Relaxed structures: CuGaSiSe4

In CuGaSiSe4, every Ga atom was replaced by Al or In. Each began in the structure of CuGaSiSe4, and the atoms and the lattice relaxed within its symmetry.

CuGaSiSe4 (I-4), relaxed in PBEsol (our DFT code):
{"group": "I-4", "cell": {"a": 5.554, "c": 10.24}, "sites": [["Cu", "2a", 0, 0, 0], ["Ga", "2b", 0, 0, 0.5], ["Se", "8g", 0.2445, 0.7508, 0.1362], ["Si", "2d", 0, 0.5, 0.75]]}

CuGaSiSe4 (I-4), relaxed in OFR2 (VASP):
{"group": "I-4", "cell": {"a": 5.56, "c": 10.25}, "sites": [["Cu", "2a", 0, 0, 0], ["Ga", "2b", 0, 0, 0.5], ["Se", "8g", 0.2467, 0.7508, 0.1356], ["Si", "2d", 0, 0.5, 0.75]]}

CuAlSiSe4 (I-4), relaxed in r2SCAN (our DFT code):
{"group": "I-4", "cell": {"a": 5.627, "c": 10.284}, "sites": [["Al", "2b", 0, 0, 0.5], ["Cu", "2a", 0, 0, 0], ["Se", "8g", 0.2443, 0.7463, 0.633], ["Si", "2d", 0, 0.5, 0.75]]}

CuAlSiSe4 (I-4), relaxed in PBEsol (our DFT code):
{"group": "I-4", "cell": {"a": 5.551, "c": 10.255}, "sites": [["Al", "2b", 0, 0, 0.5], ["Cu", "2a", 0, 0, 0], ["Se", "8g", 0.2472, 0.7502, 0.1349], ["Si", "2d", 0, 0.5, 0.75]]}

CuAlSiSe4 (I-4), relaxed in OFR2 (VASP):
{"group": "I-4", "cell": {"a": 5.562, "c": 10.266}, "sites": [["Al", "2b", 0, 0, 0.5], ["Cu", "2a", 0, 0, 0], ["Se", "8g", 0.2495, 0.2496, 0.8657], ["Si", "2d", 0, 0.5, 0.75]]}

CuInSiSe4 (I-4), relaxed in PBEsol (our DFT code):
{"group": "I-4", "cell": {"a": 5.76, "c": 10.287}, "sites": [["Cu", "2a", 0, 0, 0], ["In", "2b", 0, 0, 0.5], ["Se", "8g", 0.2289, 0.2381, 0.8591], ["Si", "2d", 0, 0.5, 0.75]]}

CuInSiSe4 (I-4), relaxed in OFR2 (VASP):
{"group": "I-4", "cell": {"a": 5.769, "c": 10.32}, "sites": [["Cu", "2a", 0, 0, 0], ["In", "2b", 0, 0, 0.5], ["Se", "8g", 0.2285, 0.2402, 0.8598], ["Si", "2d", 0, 0.5, 0.75]]}

CuInSiSe4 (I-4), held on the lattice of CuGaSiSe4, relaxed in r2SCAN (our DFT code):
{"group": "I-4", "cell": {"a": 5.628, "c": 10.283}, "sites": [["Cu", "2a", 0, 0, 0], ["In", "2b", 0, 0, 0.5], ["Se", "8g", 0.2337, 0.2351, 0.8575], ["Si", "2d", 0, 0.5, 0.75]]}

CuInSiSe4 (I-4), held on the lattice of CuGaSiSe4, relaxed in PBEsol (our DFT code):
{"group": "I-4", "cell": {"a": 5.554, "c": 10.24}, "sites": [["Cu", "2a", 0, 0, 0], ["In", "2b", 0, 0, 0.5], ["Se", "8g", 0.2272, 0.7617, 0.1445], ["Si", "2d", 0, 0.5, 0.75]]}

CuInSiSe4 (I-4), held on the lattice of CuGaSiSe4, relaxed in OFR2 (VASP):
{"group": "I-4", "cell": {"a": 5.56, "c": 10.248}, "sites": [["Cu", "2a", 0, 0, 0], ["In", "2b", 0, 0, 0.5], ["Se", "8g", 0.2291, 0.7622, 0.144], ["Si", "2d", 0, 0.5, 0.75]]}
